Relaxed surfaces of CoPt (P4/mmm)

Miller indices refer to the conventional cell with roughly a = 2.7 Å, c = 3.7 Å. A slab's termination, or an adsorbate's site, needn't be the most stable one. Unless it was free, the lattice is the bulk crystal's, which may come from another functional.

A (101) slab (4 Co and 4 Pt atoms, net moment 9.7 μB), relaxed in r2SCAN:
8
Lattice="2.6754 0 0 0 4.5916 0 0 0 20.7429" pbc="T T F"
Pt 1.338 2.301 7.109
Co 0 4.54 7.2
Pt 1.338 0.695 9.281
Co 0 2.977 9.275
Co 0 1.53 11.467
Pt 1.338 3.811 11.461
Co 0 4.558 13.543
Pt 1.338 2.205 13.634

A (101) slab with H added as an adsorbate (8 Co, 1 H and 8 Pt atoms, net moment 20 μB), relaxed in r2SCAN with the first 8 atoms held:
17
Lattice="2.6754 4.5916 0 -2.6754 4.5916 0 0 0 20.7429" pbc="T T F"
Pt -1.338 2.301 5.859
Pt 1.338 2.301 5.859
Co 0 4.54 5.95
Co 0 9.131 5.95
Co 0 2.977 8.025
Pt -1.338 5.287 8.031
Pt 1.338 5.287 8.031
Co 0 7.568 8.025
Co -0.003 1.495 10.219
Pt -1.338 3.774 10.201
Pt 1.338 3.782 10.219
Co 0.003 6.087 10.219
Co 0.007 4.471 12.358
Pt 1.338 6.728 12.355
Pt -1.338 6.764 12.402
Co -0.007 9.063 12.358
H -1.338 5.305 13.329

A (101) slab with H added as an adsorbate (8 Co, 1 H and 8 Pt atoms, net moment 20.1 μB), relaxed in r2SCAN with the first 8 atoms held:
17
Lattice="2.6754 4.5916 0 -2.6754 4.5916 0 0 0 20.7429" pbc="T T F"
Pt -1.338 2.301 5.859
Pt 1.338 2.301 5.859
Co 0 4.54 5.95
Co 0 9.131 5.95
Co 0 2.977 8.025
Pt -1.338 5.287 8.031
Pt 1.338 5.287 8.031
Co 0 7.568 8.025
Co 0 1.501 10.204
Pt -1.332 3.783 10.21
Pt 1.332 3.783 10.21
Co 0 6.096 10.209
Co 0 9.102 12.313
Co 0 4.474 12.361
Pt -1.359 6.745 12.411
Pt 1.359 6.745 12.411
H 0 6.066 13.37

A (101) slab with H added as an adsorbate (8 Co, 1 H and 8 Pt atoms, net moment 20 μB), relaxed in r2SCAN with the first 8 atoms held:
17
Lattice="2.6754 4.5916 0 -2.6754 4.5916 0 0 0 20.7429" pbc="T T F"
Pt -1.338 2.301 5.859
Pt 1.338 2.301 5.859
Co 0 4.54 5.95
Co 0 9.131 5.95
Co 0 2.977 8.025
Pt -1.338 5.287 8.031
Pt 1.338 5.287 8.031
Co 0 7.568 8.025
Co 0 1.514 10.212
Pt -1.345 3.785 10.205
Pt 1.345 3.785 10.205
Co 0 6.084 10.212
Co 0 4.564 12.316
Co 0 9.127 12.327
Pt -1.31 6.77 12.415
Pt 1.31 6.77 12.415
H 0 2.895 13.309
